Relaxed surfaces of Hf4C2O (C2/m)

Miller indices refer to the conventional cell with roughly a = 12.1 Å, b = 3.2 Å, c = 5.6 Å, beta = 117.5°. A slab's termination, or an adsorbate's site, needn't be the most stable one. Unless it was free, the lattice is the bulk crystal's, which may come from another functional.

A (100) slab (4 C, 8 Hf and 2 O atoms), relaxed in RPBE with the first 8 atoms held:
14
Lattice="3.2633 0 0 0 5.6689 0 0 0 24.4404" pbc="T T F"
O 0 5.564 6.464
Hf 1.632 0.867 7.585
Hf 0 3.869 7.694
C 1.632 2.846 8.895
C 0 0.019 9.037
Hf 0 1.928 10.238
Hf 1.632 4.713 10.259
O 1.632 2.866 11.682
Hf 1.632 1.034 13.095
Hf 0 3.833 13.108
C 0 0.064 14.378
C 1.632 2.908 14.481
Hf 1.632 4.823 15.635
Hf 0 1.932 15.653

A (100) slab (4 C, 8 Hf and 2 O atoms), relaxed in RPBE with the first 9 atoms held:
14
Lattice="3.2633 0 0 0 5.6689 0 0 0 24.4404" pbc="T T F"
Hf 0 1.909 6.274
Hf 1.632 4.803 6.294
C 1.632 2.887 7.449
C 0 0.042 7.554
Hf 1.632 1.019 8.836
Hf 0 3.804 8.815
O 1.632 2.866 10.259
Hf 0 1.928 11.703
Hf 1.632 4.713 11.682
C 0 0.02 12.825
C 1.632 2.843 13.09
Hf 0 3.883 14.232
Hf 1.632 0.866 14.318
O 0 5.601 15.438

A (100) slab with H added as an adsorbate (8 C, 1 H, 16 Hf and 4 O atoms), relaxed in RPBE with the first 16 atoms held:
29
Lattice="-6.5266 0 0 -3.2633 -5.6689 0 0 0 24.4404" pbc="T T F"
O -6.527 -0.105 6.464
O -3.263 -0.105 6.464
Hf -8.158 -4.802 7.585
Hf -4.895 -4.802 7.585
Hf -6.527 -1.8 7.694
Hf -3.263 -1.8 7.694
C -4.895 -2.822 8.895
C -1.632 -2.822 8.895
C -6.527 -5.649 9.037
C -3.263 -5.649 9.037
Hf -6.527 -3.741 10.238
Hf -3.263 -3.741 10.238
Hf -4.895 -0.956 10.259
Hf -1.632 -0.956 10.259
O -4.895 -2.803 11.682
O -1.632 -2.803 11.682
Hf -8.156 -4.634 13.098
Hf -4.898 -4.634 13.098
Hf -6.527 -1.827 13.105
Hf -3.264 -1.823 13.108
C -6.527 -5.596 14.38
C -3.264 -5.599 14.389
C -4.896 -2.755 14.474
C -1.632 -2.755 14.474
Hf -3.264 -3.726 15.637
Hf -4.898 -0.85 15.641
Hf -1.63 -0.85 15.641
Hf -6.527 -3.72 15.655
H -6.527 -1.809 16.659

A (100) slab with H added as an adsorbate (8 C, 1 H, 16 Hf and 4 O atoms), relaxed in RPBE with the first 16 atoms held:
29
Lattice="-6.5266 0 0 -3.2633 -5.6689 0 0 0 24.4404" pbc="T T F"
O -6.527 -0.105 6.464
O -3.263 -0.105 6.464
Hf -8.158 -4.802 7.585
Hf -4.895 -4.802 7.585
Hf -6.527 -1.8 7.694
Hf -3.263 -1.8 7.694
C -4.895 -2.822 8.895
C -1.632 -2.822 8.895
C -6.527 -5.649 9.037
C -3.263 -5.649 9.037
Hf -6.527 -3.741 10.238
Hf -3.263 -3.741 10.238
Hf -4.895 -0.956 10.259
Hf -1.632 -0.956 10.259
O -4.895 -2.803 11.682
O -1.632 -2.803 11.682
Hf -8.155 -4.633 13.094
Hf -4.898 -4.633 13.094
Hf -6.527 -1.833 13.105
Hf -3.263 -1.831 13.118
C -3.263 -5.601 14.318
C -6.527 -5.607 14.393
C -4.887 -2.754 14.491
C -1.64 -2.754 14.491
Hf -6.527 -3.73 15.641
Hf -4.927 -0.826 15.644
Hf -1.6 -0.826 15.644
Hf -3.263 -3.768 15.656
H -3.263 -5.609 16.837

A (100) slab with OH added as an adsorbate (8 C, 1 H, 16 Hf and 5 O atoms), relaxed in RPBE with the first 18 atoms held:
30
Lattice="-6.5266 0 0 -3.2633 -5.6689 0 0 0 24.4404" pbc="T T F"
Hf -6.527 -3.76 6.274
Hf -3.263 -3.76 6.274
Hf -4.895 -0.866 6.294
Hf -1.632 -0.866 6.294
C -4.895 -2.782 7.449
C -1.632 -2.782 7.449
C -6.527 -5.627 7.554
C -3.263 -5.627 7.554
Hf -8.158 -4.65 8.836
Hf -4.895 -4.65 8.836
Hf -6.527 -1.865 8.815
Hf -3.263 -1.865 8.815
O -4.895 -2.803 10.259
O -1.632 -2.803 10.259
Hf -6.527 -3.741 11.703
Hf -3.263 -3.741 11.703
Hf -4.895 -0.956 11.682
Hf -1.632 -0.956 11.682
C -6.516 -5.645 12.991
C -3.276 -5.644 12.98
C -1.63 -2.813 13.049
C -4.898 -2.831 13.05
Hf -8.211 -4.69 14.264
Hf -4.842 -4.744 14.325
Hf -6.57 -1.831 14.278
Hf -3.216 -1.901 14.357
O -3.231 -3.756 15.413
O -1.617 -0.951 15.407
O -6.553 -3.736 15.58
H -6.607 -3.719 16.549

A (100) slab (8 C, 16 Hf and 4 O atoms), relaxed in RPBE with the first 18 atoms held:
28
Lattice="-6.5266 0 0 -3.2633 -5.6689 0 0 0 24.4404" pbc="T T F"
Hf -6.527 -3.76 6.274
Hf -3.263 -3.76 6.274
Hf -4.895 -0.866 6.294
Hf -1.632 -0.866 6.294
C -4.895 -2.782 7.449
C -1.632 -2.782 7.449
C -6.527 -5.627 7.554
C -3.263 -5.627 7.554
Hf -8.158 -4.65 8.836
Hf -4.895 -4.65 8.836
Hf -6.527 -1.865 8.815
Hf -3.263 -1.865 8.815
O -4.895 -2.803 10.259
O -1.632 -2.803 10.259
Hf -6.527 -3.741 11.703
Hf -3.263 -3.741 11.703
Hf -4.895 -0.956 11.682
Hf -1.632 -0.956 11.682
C -6.513 -5.657 12.975
C -3.277 -5.641 12.971
C -4.881 -2.826 13.047
C -1.642 -2.808 13.042
Hf -8.224 -4.688 14.256
Hf -6.581 -1.819 14.264
Hf -4.857 -4.734 14.353
Hf -3.233 -1.891 14.392
O -3.2 -3.801 15.408
O -1.568 -0.96 15.403

A (100) slab with N added as an adsorbate (8 C, 16 Hf, 1 N and 4 O atoms), relaxed in RPBE with the first 18 atoms held:
29
Lattice="-6.5266 0 0 -3.2633 -5.6689 0 0 0 24.4404" pbc="T T F"
Hf -6.527 -3.76 6.274
Hf -3.263 -3.76 6.274
Hf -4.895 -0.866 6.294
Hf -1.632 -0.866 6.294
C -4.895 -2.782 7.449
C -1.632 -2.782 7.449
C -6.527 -5.627 7.554
C -3.263 -5.627 7.554
Hf -8.158 -4.65 8.836
Hf -4.895 -4.65 8.836
Hf -6.527 -1.865 8.815
Hf -3.263 -1.865 8.815
O -4.895 -2.803 10.259
O -1.632 -2.803 10.259
Hf -6.527 -3.741 11.703
Hf -3.263 -3.741 11.703
Hf -4.895 -0.956 11.682
Hf -1.632 -0.956 11.682
C -9.785 -5.664 12.932
C -6.538 -5.644 12.881
C -8.142 -2.825 13.001
C -4.907 -2.811 13.03
Hf -6.477 -1.914 14.341
Hf -8.193 -4.695 14.441
Hf -4.879 -4.637 14.351
Hf -3.325 -1.942 14.372
N -3.293 -3.756 15.346
O -6.52 -3.766 15.375
O -4.892 -0.944 15.36

A (100) slab with N added as an adsorbate (8 C, 16 Hf, 1 N and 4 O atoms), relaxed in RPBE with the first 16 atoms held:
29
Lattice="-6.5266 0 0 -3.2633 -5.6689 0 0 0 24.4404" pbc="T T F"
O -6.527 -0.105 6.464
O -3.263 -0.105 6.464
Hf -8.158 -4.802 7.585
Hf -4.895 -4.802 7.585
Hf -6.527 -1.8 7.694
Hf -3.263 -1.8 7.694
C -4.895 -2.822 8.895
C -1.632 -2.822 8.895
C -6.527 -5.649 9.037
C -3.263 -5.649 9.037
Hf -6.527 -3.741 10.238
Hf -3.263 -3.741 10.238
Hf -4.895 -0.956 10.259
Hf -1.632 -0.956 10.259
O -4.895 -2.803 11.682
O -1.632 -2.803 11.682
Hf -8.158 -4.62 13.131
Hf -4.895 -4.64 13.077
Hf -6.548 -1.847 13.14
Hf -3.242 -1.847 13.14
C -6.522 -5.608 14.394
C -3.268 -5.608 14.394
C -4.895 -2.774 14.466
C -1.631 -2.769 14.482
Hf -4.895 -0.866 15.631
Hf -6.459 -3.77 15.767
Hf -3.33 -3.77 15.767
Hf -1.631 -0.795 15.758
N -4.894 -4.668 16.813

A (31-1) slab (20 C, 40 Hf and 10 O atoms), relaxed in r2SCAN:
70
Lattice="7.7397 0 0 0.3294 10.1284 0 0 0 27.3921" pbc="T T F"
O 0.492 9.924 8.043
C 0.181 3.978 8.626
Hf 7.692 6.161 8.626
C 2.137 6.561 8.629
Hf 2.048 8.755 8.62
C 4.215 9.075 8.564
Hf 3.66 1.167 8.668
C 5.775 1.594 8.72
Hf 5.704 3.755 8.667
Hf 2.356 4.319 8.946
Hf 6.398 9.447 8.918
Hf 0.302 1.762 8.995
Hf 4.405 6.85 8.999
O 1.997 0.44 9.987
O 6.068 5.541 9.984
Hf 5.61 1.651 11.018
Hf 7.689 4.202 11.022
Hf 1.92 6.692 10.986
Hf 3.993 9.274 11.018
C 0.125 1.972 11.244
C 2.233 4.409 11.172
C 4.164 7.045 11.223
C 6.288 9.496 11.155
Hf 4.419 4.773 11.401
Hf 6.429 7.28 11.43
Hf 2.382 2.201 11.452
Hf 0.721 9.849 11.469
O 4.067 0.89 12.498
O 0.36 5.971 12.475
Hf 2.004 4.635 13.434
Hf 6.028 9.699 13.444
Hf 7.684 2.085 13.48
Hf 3.988 7.134 13.45
C 2.144 2.432 13.734
C 4.259 4.878 13.658
C 6.183 7.491 13.717
C 0.55 9.948 13.675
Hf 2.416 0.177 13.942
Hf 6.459 5.225 13.913
Hf 0.705 7.74 13.948
Hf 4.4 2.675 13.959
O 6.044 1.339 14.917
O 2.337 6.42 14.894
Hf 4.022 5.109 15.941
Hf 6.012 7.59 15.923
Hf 7.714 0.031 15.962
Hf 1.984 2.538 15.991
C 6.279 5.338 16.148
C 2.24 0.265 16.169
C 4.17 2.901 16.22
C 0.445 7.943 16.237
Hf 4.483 0.618 16.406
Hf 6.454 3.108 16.37
Hf 0.794 5.659 16.374
Hf 2.74 8.165 16.374
O 0.335 1.769 17.408
O 4.407 6.87 17.405
Hf 1.999 0.46 18.393
Hf 4.048 2.992 18.446
Hf 6.102 5.548 18.397
Hf 0.335 7.992 18.474
Hf 0.7 3.555 18.725
C 0.629 5.716 18.673
Hf 2.744 6.144 18.725
C 4.266 0.749 18.763
Hf 6.451 1.149 18.766
C 6.223 3.332 18.766
C 2.518 8.364 18.828
Hf 4.685 8.684 18.773
O 6.242 7.515 19.349

A (11-1) slab (8 C, 16 Hf and 4 O atoms), relaxed in r2SCAN:
28
Lattice="6.2481 0 0 -2.92 5.5541 0 0 0 25.2823" pbc="T T F"
Hf 1.963 0.615 7.723
Hf 3.694 3.52 7.738
O -0.021 0.04 8.409
C 3.845 1.472 8.362
C -0.581 4.126 8.358
Hf 1.304 4.934 9.324
Hf -0.409 2.107 9.371
Hf 2.784 2.047 10.304
Hf -1.741 4.855 10.363
C 4.728 2.814 11.237
C 0.257 5.504 11.233
O 0.832 1.388 11.294
Hf 5.05 0.748 12.137
Hf 0.443 3.491 12.166
Hf 2.061 0.643 13.116
Hf 3.703 3.386 13.145
C 4.025 1.32 14.045
O 1.672 2.746 13.988
C -0.672 4.184 14.049
Hf 1.325 4.833 14.919
Hf -0.28 2.087 14.979
Hf 2.913 2.027 15.911
Hf -1.72 4.754 15.958
C 3.086 0.008 16.924
C -1.341 2.662 16.92
O 2.526 4.094 16.873
Hf 5.058 0.614 17.544
Hf 0.541 3.519 17.559

A (31-1) slab (10 C, 20 Hf and 5 O atoms), relaxed in r2SCAN with the first 14 atoms held:
35
Lattice="6.2749 0 0 -1.7049 6.2464 0 0 0 26.4017" pbc="T T F"
Hf 2.873 2.458 10.969
Hf 2.029 5.535 11.001
C 4.746 1.271 11.249
C 4.023 4.42 11.186
Hf 0.464 0.155 11.434
Hf -0.379 3.233 11.466
O 1.662 3.794 12.457
Hf 3.704 4.355 13.447
Hf 4.565 1.186 13.479
C 0.284 0.07 13.665
C -0.698 3.168 13.727
Hf 1.296 2.052 13.913
Hf 0.452 5.13 13.945
O 2.494 5.691 14.935
O 0.255 0.027 8.004
Hf 2.1 0.585 8.625
C 3.159 2.519 8.561
Hf 1.272 3.635 8.652
C 2.157 5.598 8.686
Hf 4.173 4.499 8.915
Hf 5.057 1.32 8.97
O 0.817 1.902 9.988
Hf 6.246 0.014 15.945
Hf 5.411 3.1 15.978
C 1.117 1.975 16.142
C 0.138 5.075 16.212
Hf 3.018 0.801 16.372
Hf 2.17 3.98 16.39
O 5.054 1.327 17.421
Hf 0.827 1.909 18.377
Hf 0.008 5.028 18.435
Hf 3.792 2.666 18.739
C 1.949 3.876 18.72
C 2.707 0.74 18.772
Hf 2.933 5.861 18.767

A (001) slab (6 C, 12 Hf and 3 O atoms), relaxed in r2SCAN with the first 7 atoms held:
21
Lattice="3.2298 0 0 1.6149 6.0358 0 0 0 28.9688" pbc="T T F"
O 3.23 2.581 12.483
Hf 3.23 4.661 13.463
C 3.23 0.146 13.767
Hf 1.615 1.751 13.955
Hf 1.615 5.992 15.994
C 1.615 1.561 16.182
Hf 3.23 3.082 16.486
O 3.23 0.22 8.034
Hf 3.23 2.123 8.646
C 1.615 3.536 8.681
Hf 3.23 5.136 8.907
Hf 1.615 3.357 11.029
C 3.23 5.02 11.137
Hf 3.23 0.49 11.509
O 3.23 5.159 17.429
Hf 1.615 1.213 18.484
C 3.23 2.728 18.743
Hf 1.615 4.384 18.905
Hf 3.23 2.603 20.94
C 1.615 4.162 21.247
Hf 3.23 5.642 21.326

A (80-1) slab (14 C, 28 Hf and 7 O atoms), relaxed in r2SCAN with the first 21 atoms held:
49
Lattice="3.2298 0 0 1.6149 20.3882 0 0 0 26.4494" pbc="T T F"
Hf 3.23 7.948 11.219
Hf 3.23 17.639 11.221
C 1.615 12.842 11.273
O 1.615 1.27 11.573
Hf 1.615 5.288 11.926
C 3.23 10.086 11.873
Hf 1.615 14.979 11.927
Hf 3.23 2.534 12.694
C 1.615 7.427 12.748
Hf 3.23 12.225 12.696
O 3.23 16.243 13.049
C 3.23 4.671 13.349
Hf 1.615 9.565 13.403
Hf 3.23 20.262 13.401
C 1.615 2.013 14.224
Hf 3.23 6.81 14.172
Hf 1.615 17.507 14.17
O 3.23 10.829 14.524
C 1.615 19.645 14.824
Hf 1.615 4.15 14.878
Hf 3.23 14.847 14.876
Hf 3.23 1.39 7.696
Hf 3.23 18.852 8.302
C 3.23 3.362 8.548
C 1.615 0.61 8.899
Hf 1.615 16.15 8.987
Hf 3.23 5.376 9.32
C 1.615 18.265 9.717
Hf 3.23 13.374 9.785
Hf 1.615 2.779 9.869
O 1.615 6.841 9.927
C 3.23 15.505 10.365
Hf 3.23 0.01 10.473
Hf 1.615 10.759 10.493
Hf 3.23 1.331 15.637
Hf 1.615 12.093 15.669
C 3.23 16.999 15.758
O 3.23 5.297 16.172
Hf 3.23 9.324 16.239
C 1.615 14.199 16.226
Hf 3.23 19.207 16.434
Hf 1.615 6.735 16.767
Hf 1.615 16.275 17.119
O 3.23 0.045 17.244
C 3.23 11.518 17.249
C 1.615 8.74 17.564
Hf 3.23 13.749 17.858
Hf 1.615 10.692 18.421
O 1.615 14.886 18.7

A (21-1) slab (32 C, 64 Hf and 16 O atoms), relaxed in r2SCAN:
112
Lattice="11.1953 0 0 1.8037 12.8235 0 0 0 25.8265" pbc="T T F"
Hf 7.451 2.247 7.829
Hf 7.926 5.315 7.806
Hf 8.398 8.627 7.817
Hf 8.79 11.708 7.799
C 10.056 9.966 8.032
C 8.493 0.401 8.114
C 9.152 3.551 8.064
C 9.532 6.782 8.093
O 1.902 12.768 8.071
Hf 11.646 11.415 8.724
Hf 10.281 1.725 8.789
O 6.502 3.99 8.805
Hf 10.767 4.96 8.759
Hf 11.221 8.177 8.811
O 7.409 10.357 8.804
Hf 2.228 2.934 9.119
Hf 2.674 6.184 9.11
Hf 3.14 9.265 9.093
Hf 3.638 12.586 9.089
C 3.538 1.134 9.406
C 4.443 7.51 9.432
C 4.716 10.749 9.44
C 3.805 4.368 9.476
Hf 5.137 2.563 10.023
Hf 6.047 8.963 10.02
Hf 5.573 5.689 10.074
Hf 6.489 12.106 10.075
O 0.902 1.489 10.222
O 1.826 7.937 10.246
Hf 7.807 0.443 10.319
Hf 8.726 6.847 10.311
Hf 8.311 3.703 10.37
Hf 9.223 10.114 10.358
C 9.491 1.877 10.919
C 10.088 5.05 10.88
C 10.402 8.294 10.911
C 11.001 11.486 10.867
Hf 11.692 6.487 11.437
Hf 10.78 0.084 11.505
Hf 11.235 3.235 11.481
Hf 12.146 9.665 11.468
O 7.469 5.469 11.603
O 8.37 11.872 11.594
Hf 2.734 1.257 11.67
Hf 3.145 4.403 11.673
Hf 3.639 7.65 11.678
Hf 4.05 10.804 11.654
C 4.489 2.601 12.19
C 4.818 5.839 12.23
C 5.399 9.011 12.18
C 5.721 12.251 12.21
Hf 5.639 0.802 12.796
Hf 6.084 4.04 12.78
Hf 6.535 7.203 12.799
Hf 7.001 10.445 12.766
O 1.861 2.997 12.921
O 2.769 9.399 12.906
Hf 9.289 5.192 13.028
Hf 9.741 8.356 13.046
Hf 10.185 11.594 13.03
Hf 8.824 1.95 13.06
C 10.104 0.144 13.616
C 10.426 3.385 13.646
C 11.007 6.557 13.597
C 11.335 9.795 13.637
Hf 0.99 4.745 14.149
O 7.454 0.523 14.233
Hf 0.579 1.591 14.173
O 8.356 6.926 14.223
Hf 1.484 7.993 14.154
Hf 1.895 11.139 14.157
Hf 4.589 9.16 14.345
Hf 5.044 12.312 14.322
Hf 3.679 2.73 14.358
Hf 4.133 5.909 14.39
C 5.422 4.102 14.915
C 5.736 7.345 14.946
C 6.334 10.518 14.907
C 4.823 0.91 14.959
Hf 6.601 2.281 15.469
Hf 7.099 5.549 15.516
Hf 7.513 8.692 15.456
Hf 8.017 11.952 15.507
O 2.803 4.458 15.581
O 3.727 10.906 15.605
Hf 9.335 0.289 15.752
Hf 9.777 3.432 15.806
Hf 10.251 6.706 15.753
Hf 10.687 9.832 15.803
C 11.108 1.646 16.386
C 11.381 4.886 16.394
C 12.019 8.028 16.351
C 12.287 11.262 16.421
Hf 1.489 3.131 16.734
Hf 1.955 6.211 16.717
Hf 2.401 9.461 16.708
Hf 2.795 12.633 16.737
O 8.416 2.038 17.022
Hf 4.603 4.218 17.015
O 9.323 8.405 17.021
Hf 5.543 10.671 17.038
Hf 4.178 0.98 17.102
Hf 5.057 7.435 17.068
C 6.293 5.614 17.733
C 7.331 11.995 17.712
C 5.769 2.43 17.794
C 6.673 8.844 17.762
O 4.531 12.451 17.756
Hf 7.034 0.688 18.027
Hf 7.426 3.768 18.009
Hf 7.898 7.08 18.02
Hf 8.374 10.149 17.997

A (10-1) slab (8 C, 16 Hf and 4 O atoms), relaxed in r2SCAN:
28
Lattice="3.2298 0 0 0 10.7193 0 0 0 25.3594" pbc="T T F"
Hf 0 1.296 7.734
Hf 0 6.728 7.78
O 1.615 5.291 8.337
C 1.615 2.5 8.388
C 1.615 8.088 8.428
Hf 0 3.923 9.295
Hf 0 9.304 9.444
Hf 1.615 6.69 10.332
Hf 1.615 1.338 10.391
C 0 2.734 11.25
C 0 7.958 11.28
O 0 10.707 11.36
Hf 1.615 3.941 12.188
Hf 1.615 9.283 12.185
Hf 0 1.403 13.171
Hf 0 6.78 13.174
O 1.615 5.356 13.999
C 1.615 2.61 14.11
C 1.615 8.106 14.079
Hf 0 4.006 14.969
Hf 0 9.373 15.028
Hf 1.615 6.76 15.916
Hf 1.615 1.421 16.064
C 0 7.976 16.932
O 0 0.053 17.022
C 0 2.844 16.971
Hf 1.615 4.048 17.625
Hf 1.615 9.335 17.579

A (21-1) slab (16 C, 32 Hf and 8 O atoms), relaxed in r2SCAN with the first 21 atoms held:
56
Lattice="6.4749 0 0 -1.5594 11.0862 0 0 0 25.7412" pbc="T T F"
C 3.287 9.137 10.899
C 0.059 9.279 10.867
Hf 4.888 10.683 11.444
Hf 1.697 10.673 11.475
Hf 4.86 2.556 11.645
O 0.041 6.615 11.56
Hf 1.669 2.546 11.676
C 3.27 4.093 12.221
C 0.023 3.951 12.252
Hf 1.625 5.497 12.797
Hf 4.909 5.487 12.828
O 3.253 1.429 12.913
Hf 3.321 8.446 13.029
Hf 0.037 8.457 12.999
C 1.676 9.851 13.606
C 4.923 9.993 13.574
Hf 1.645 0.301 14.181
Hf 4.836 0.311 14.151
O 4.905 7.329 14.267
Hf 0.058 3.26 14.382
Hf 3.249 3.271 14.352
Hf 0.118 7.07 7.791
Hf 3.217 7.059 7.814
C 1.681 8.551 8.018
O 0.043 0.105 8.077
C 4.891 8.359 8.098
Hf 0.032 9.939 8.709
O 1.632 5.882 8.822
Hf 3.318 9.94 8.757
Hf 3.295 1.84 9.124
Hf -0.016 1.865 9.074
C 4.863 3.363 9.416
C 1.638 3.188 9.462
Hf 3.228 4.759 10.04
Hf 0.058 4.762 10.099
O 4.855 0.695 10.215
Hf 1.647 7.721 10.344
Hf 4.944 7.67 10.307
C 1.654 4.797 14.918
C 4.889 4.655 14.952
Hf 3.292 6.223 15.472
Hf -0.006 6.26 15.519
O 1.671 2.141 15.591
Hf 4.882 9.201 15.748
Hf 1.717 9.198 15.791
C 0.059 10.576 16.409
C 3.312 10.762 16.354
Hf 0.047 1.045 16.713
Hf 3.212 1.039 16.739
Hf 1.649 3.968 17.013
O 3.308 8.031 17.026
Hf 4.895 3.967 17.066
C 0.044 5.449 17.735
C 3.268 5.354 17.772
Hf 1.719 6.825 18.008
Hf 4.833 6.827 18.032

A (60-1) slab (24 C, 48 Hf and 12 O atoms), relaxed in r2SCAN:
84
Lattice="3.2298 0 0 0 30.0925 0 0 0 27.0806" pbc="T T F"
Hf 0 0.41 7.664
Hf 1.615 15.449 7.666
O 0 26.351 7.833
C 0 2.432 8.305
C 1.615 17.481 8.329
Hf 0 12.643 8.515
Hf 1.615 27.556 8.57
Hf 0 4.5 8.851
Hf 1.615 19.55 8.865
C 1.615 29.816 8.925
C 0 14.817 8.96
O 1.615 6.005 9.292
O 0 21.039 9.326
Hf 1.615 10.037 9.445
Hf 0 25.129 9.536
Hf 1.615 1.993 9.7
Hf 0 17.034 9.716
C 1.615 12.179 9.99
C 0 27.271 10.241
Hf 0 7.23 10.457
Hf 1.615 22.306 10.475
Hf 1.615 14.356 10.587
Hf 0 29.418 10.575
C 0 9.457 10.844
C 1.615 24.536 10.957
Hf 1.615 4.675 11.464
Hf 0 11.71 11.533
Hf 0 19.734 11.467
O 1.615 0.661 11.562
O 0 15.706 11.568
Hf 1.615 26.775 11.667
C 1.615 6.902 12.009
C 0 21.961 12.036
Hf 0 2.041 12.55
Hf 1.615 9.12 12.458
Hf 0 24.158 12.536
Hf 1.615 17.09 12.551
C 0 4.24 12.976
C 1.615 19.286 12.974
Hf 0 6.465 13.519
O 0 10.513 13.459
Hf 0 14.52 13.539
Hf 1.615 21.501 13.541
O 1.615 25.508 13.621
Hf 1.615 29.557 13.561
C 1.615 1.689 14.105
C 0 16.735 14.106
Hf 1.615 3.887 14.531
Hf 1.615 11.863 14.545
Hf 0 18.931 14.53
Hf 0 26.901 14.622
C 1.615 14.06 15.044
C 0 29.119 15.072
Hf 0 9.247 15.414
O 0 5.267 15.518
O 1.615 20.315 15.512
Hf 1.615 24.311 15.548
Hf 0 1.254 15.617
Hf 1.615 16.287 15.614
C 0 11.485 16.124
C 1.615 26.564 16.236
Hf 1.615 6.603 16.506
Hf 0 21.665 16.494
Hf 0 13.715 16.606
Hf 1.615 28.791 16.624
C 1.615 8.75 16.84
C 0 23.842 17.091
Hf 0 3.936 17.381
Hf 1.615 18.987 17.365
Hf 1.615 10.892 17.545
Hf 0 25.985 17.636
O 1.615 14.982 17.754
O 0 30.016 17.789
C 1.615 21.204 18.121
Hf 1.615 1.428 18.23
C 0 6.205 18.156
Hf 0 16.471 18.216
Hf 0 8.465 18.511
Hf 1.615 23.378 18.566
C 1.615 3.497 18.775
C 0 18.54 18.751
O 1.615 9.67 19.248
Hf 1.615 5.519 19.416
Hf 0 20.572 19.415

A (401) slab (12 C, 24 Hf and 6 O atoms), relaxed in r2SCAN with the first 17 atoms held:
42
Lattice="3.2298 0 0 1.6149 14.9905 0 0 0 28.394" pbc="T T F"
Hf 3.23 0.374 11.868
C 3.23 4.276 12.084
Hf 3.23 8.276 12.163
Hf 1.615 2.938 12.868
C 1.615 6.938 12.948
Hf 1.615 10.84 13.164
O 1.615 0.732 13.519
Hf 3.23 5.615 13.874
C 3.23 9.517 14.091
Hf 3.23 13.517 14.17
Hf 1.615 8.179 14.875
C 1.615 12.179 14.954
Hf 3.23 1.09 15.17
O 1.615 5.973 15.526
Hf 3.23 10.856 15.881
C 3.23 14.758 16.097
Hf 1.615 3.767 16.176
O 1.615 14.709 7.693
Hf 1.615 12.743 8.331
C 3.23 11.344 8.882
Hf 1.615 0.261 9.073
O 3.23 5.087 9.672
Hf 1.615 10.212 9.957
Hf 3.23 3.088 10.191
C 1.615 14.006 10.177
C 1.615 1.717 10.859
Hf 1.615 5.599 11.047
Hf 3.23 12.693 10.967
O 3.23 10.461 11.506
Hf 1.615 13.414 16.851
C 3.23 2.396 17.048
Hf 3.23 6.357 17.167
O 1.615 11.242 17.524
Hf 1.615 1.084 17.873
C 1.615 5.012 18.146
Hf 1.615 9.029 18.106
Hf 3.23 3.691 18.872
C 3.23 7.681 19.018
Hf 3.23 11.535 19.071
Hf 1.615 6.431 19.863
C 1.615 10.391 20.127
Hf 3.23 9.031 20.769

A (011) slab (16 C, 32 Hf and 8 O atoms), relaxed in r2SCAN:
56
Lattice="6.4749 0 0 1.6629 11.0711 0 0 0 25.7995" pbc="T T F"
Hf 3.335 4.441 7.786
Hf 6.43 4.438 7.776
O 4.9 6.033 7.841
C 1.639 8.461 7.791
C 1.654 3.424 8.702
Hf 3.306 7.491 8.663
Hf 6.478 7.485 8.72
C 4.87 3.298 8.752
Hf 1.669 10.133 9.063
Hf 4.816 10.157 9.107
O 1.667 0.67 9.464
Hf 3.218 2.324 10.001
Hf 6.542 2.299 9.957
C 3.238 9.106 10.223
C 6.497 9.238 10.172
Hf 1.594 5.084 10.285
Hf 4.89 5.073 10.373
O 6.542 6.62 10.96
Hf 4.881 8.144 11.413
C 6.47 3.93 11.534
C 3.252 4.075 11.503
Hf 1.616 8.201 11.472
Hf 3.281 10.889 11.685
Hf 6.453 10.893 11.676
O 3.243 1.41 12.216
Hf 1.639 2.996 12.705
Hf 4.834 3.015 12.738
C 4.866 9.801 12.915
C 1.64 9.957 12.884
Hf 3.205 5.691 13.095
Hf 6.485 5.672 13.062
O 1.601 7.276 13.584
Hf 3.226 8.869 14.114
Hf 6.529 8.865 14.124
Hf 3.228 0.486 14.327
C 1.593 4.612 14.296
C 4.849 4.756 14.266
Hf 6.438 0.543 14.387
O 4.777 2.067 14.839
Hf 6.429 3.614 15.426
Hf 3.25 3.603 15.515
C 6.485 10.519 15.628
C 3.269 10.652 15.576
Hf 1.626 6.363 15.799
Hf 4.777 6.388 15.842
O 3.177 8.016 16.335
Hf 1.691 9.601 16.692
Hf 4.838 9.624 16.736
C 6.449 5.388 17.047
Hf 1.538 1.196 17.137
Hf 4.841 1.201 17.079
C 3.19 5.263 17.098
C 3.205 0.226 18.008
O 6.419 2.654 17.959
Hf 1.509 4.246 18.014
Hf 4.889 4.249 18.023

A (401) slab (12 C, 24 Hf and 6 O atoms), relaxed in r2SCAN with the first 17 atoms held:
42
Lattice="3.2298 0 0 1.6149 14.9905 0 0 0 26.822" pbc="T T F"
Hf 1.615 13.419 11.217
C 3.23 2.429 11.296
Hf 3.23 6.331 11.513
O 1.615 11.214 11.868
Hf 1.615 1.106 12.223
C 1.615 5.008 12.439
Hf 1.615 9.008 12.519
Hf 3.23 3.67 13.224
C 3.23 7.67 13.303
Hf 3.23 11.572 13.519
O 3.23 1.464 13.874
Hf 1.615 6.347 14.23
C 1.615 10.249 14.446
Hf 1.615 14.249 14.525
Hf 3.23 8.911 15.23
C 3.23 12.911 15.309
Hf 1.615 1.822 15.526
Hf 1.615 10.861 7.557
O 1.615 0.576 8.067
C 3.23 9.576 8.299
Hf 3.23 5.57 8.511
Hf 3.23 13.558 8.534
Hf 1.615 8.203 9.14
C 1.615 12.18 9.276
Hf 3.23 1.069 9.426
O 1.615 6.02 9.891
Hf 3.23 10.853 10.236
Hf 1.615 3.784 10.543
C 3.23 14.736 10.506
O 3.23 6.731 15.864
Hf 1.615 11.575 16.214
C 3.23 0.461 16.508
Hf 3.23 4.48 16.455
C 1.615 9.27 17.091
Hf 3.23 14.089 17.22
C 1.615 3.134 17.375
Hf 1.615 7.023 17.457
O 3.23 11.928 17.846
Hf 3.23 1.87 18.22
Hf 3.23 9.951 18.296
C 3.23 5.823 18.476
Hf 1.615 4.486 19.131
